Relaxed structures: Fm-3m Pd(111) on P42/mnm ZnF2(101)

4 cells of Pd(111) on 1 of ZnF2(101), with [1-21] along [010]; the film is strained by +2.2% and −1.9% in the plane and +0.1% along its normal. The learned potential PET-MAD placed the film on the substrate, for up to three pairs of terminations. DFT then relaxed up to 6 Å on each side of the interface, with the rest of the substrate held and the rest of the film rigid, and the same atoms of each slab alone.

The interface (28 F, 24 Pd and 14 Zn atoms), relaxed in r2SCAN+rVV10:
66
Lattice="4.683 0 0 0 5.6338 0 0 0 44.8" pbc="T T F"
F 0.94 0.797 7.28
F 1.398 3.614 7.278
Zn 2.195 2.051 8.064
Zn 0.142 4.866 8.068
F 3.269 0.369 8.737
F 3.755 3.182 8.737
F 1.424 1.882 9.909
F 0.917 4.696 9.909
Zn 2.375 0.238 10.604
Zn 4.647 3.054 10.605
F 3.765 1.421 11.399
F 3.259 4.24 11.398
F 1.418 0.152 12.429
F 0.924 2.969 12.429
Zn 0 1.331 13.217
Zn 2.341 4.148 13.217
F 3.265 2.51 14.006
F 3.76 5.327 14.006
F 0.924 1.228 15.033
F 1.418 4.045 15.033
Zn 2.341 2.407 15.821
Zn 0 5.224 15.821
F 3.265 0.769 16.609
F 3.76 3.585 16.609
F 1.418 2.304 17.636
F 0.924 5.121 17.636
Zn 2.341 0.665 18.424
Zn 0 3.482 18.424
F 3.76 1.844 19.213
F 3.265 4.661 19.213
F 1.453 0.588 20.259
F 0.888 3.401 20.26
Zn 4.662 1.735 21.026
Zn 2.361 4.554 21.024
F 3.865 0.025 21.763
F 3.158 2.844 21.759
F 0.833 1.705 22.902
F 1.504 4.52 22.9
Zn 2.3 2.802 23.637
Zn 0.041 5.617 23.641
F 3.862 3.904 24.15
F 3.166 1.091 24.151
Pd 1.214 2.674 26.25
Pd 1.178 5.487 26.247
Pd 3.533 1.258 26.345
Pd 3.538 4.08 26.353
Pd 0.478 1.239 28.536
Pd 2.818 2.65 28.562
Pd 0.492 4.06 28.555
Pd 2.821 5.457 28.562
Pd 2.096 1.228 30.769
Pd 4.441 2.636 30.775
Pd 2.102 4.046 30.785
Pd 4.441 5.457 30.785
Pd 3.715 1.227 33.005
Pd 1.373 2.636 33.005
Pd 3.715 4.044 33.005
Pd 1.373 5.453 33.005
Pd 0.655 1.229 35.221
Pd 2.996 2.638 35.221
Pd 0.655 4.046 35.221
Pd 2.996 5.455 35.221
Pd 2.278 1.229 37.471
Pd 4.619 2.638 37.471
Pd 2.278 4.046 37.471
Pd 4.619 5.455 37.471

The slab of P42/mnm ZnF2(101) alone (28 F and 14 Zn atoms), relaxed in r2SCAN+rVV10:
42
Lattice="4.683 0 0 0 5.6338 0 0 0 30.24" pbc="T T F"
F 0.94 0.797 6.579
F 1.398 3.614 6.577
Zn 2.195 2.051 7.363
Zn 0.142 4.866 7.366
F 3.269 0.369 8.036
F 3.755 3.182 8.036
F 1.424 1.882 9.207
F 0.917 4.696 9.208
Zn 2.375 0.238 9.903
Zn 4.647 3.054 9.904
F 3.765 1.421 10.698
F 3.259 4.24 10.697
F 1.418 0.152 11.728
F 0.924 2.969 11.728
Zn 0 1.331 12.516
Zn 2.341 4.148 12.516
F 3.265 2.51 13.304
F 3.76 5.327 13.304
F 0.924 1.228 14.331
F 1.418 4.045 14.331
Zn 2.341 2.407 15.119
Zn 0 5.224 15.119
F 3.265 0.769 15.908
F 3.76 3.585 15.908
F 1.418 2.304 16.934
F 0.924 5.121 16.934
Zn 2.341 0.665 17.723
Zn 0 3.482 17.723
F 3.76 1.844 18.511
F 3.265 4.661 18.511
F 1.424 0.574 19.543
F 0.918 3.389 19.543
Zn 0.034 1.758 20.335
Zn 2.307 4.576 20.334
F 3.768 0.114 21.033
F 3.259 2.931 21.029
F 0.93 1.629 22.202
F 1.414 4.444 22.203
Zn 2.489 2.763 22.873
Zn 4.541 5.58 22.875
F 3.289 1.203 23.663
F 3.741 4.019 23.663

The strained slab of Fm-3m Pd(111) alone (24 Pd atoms), relaxed in r2SCAN+rVV10:
24
Lattice="4.683 0 0 0 5.6338 0 0 0 25.6" pbc="T T F"
Pd 3.52 1.212 7.22
Pd 1.179 2.62 7.22
Pd 3.52 4.029 7.22
Pd 1.179 5.437 7.22
Pd 0.462 1.21 9.471
Pd 2.804 2.618 9.471
Pd 0.462 4.027 9.471
Pd 2.804 5.435 9.471
Pd 2.094 1.207 11.692
Pd 4.435 2.615 11.692
Pd 2.094 4.024 11.692
Pd 4.435 5.432 11.692
Pd 3.727 1.205 13.914
Pd 1.386 2.613 13.914
Pd 3.727 4.021 13.914
Pd 1.386 5.43 13.914
Pd 0.667 1.207 16.13
Pd 3.009 2.615 16.13
Pd 0.667 4.024 16.13
Pd 3.009 5.432 16.13
Pd 2.29 1.206 18.381
Pd 4.632 2.615 18.381
Pd 2.29 4.023 18.381
Pd 4.632 5.432 18.381
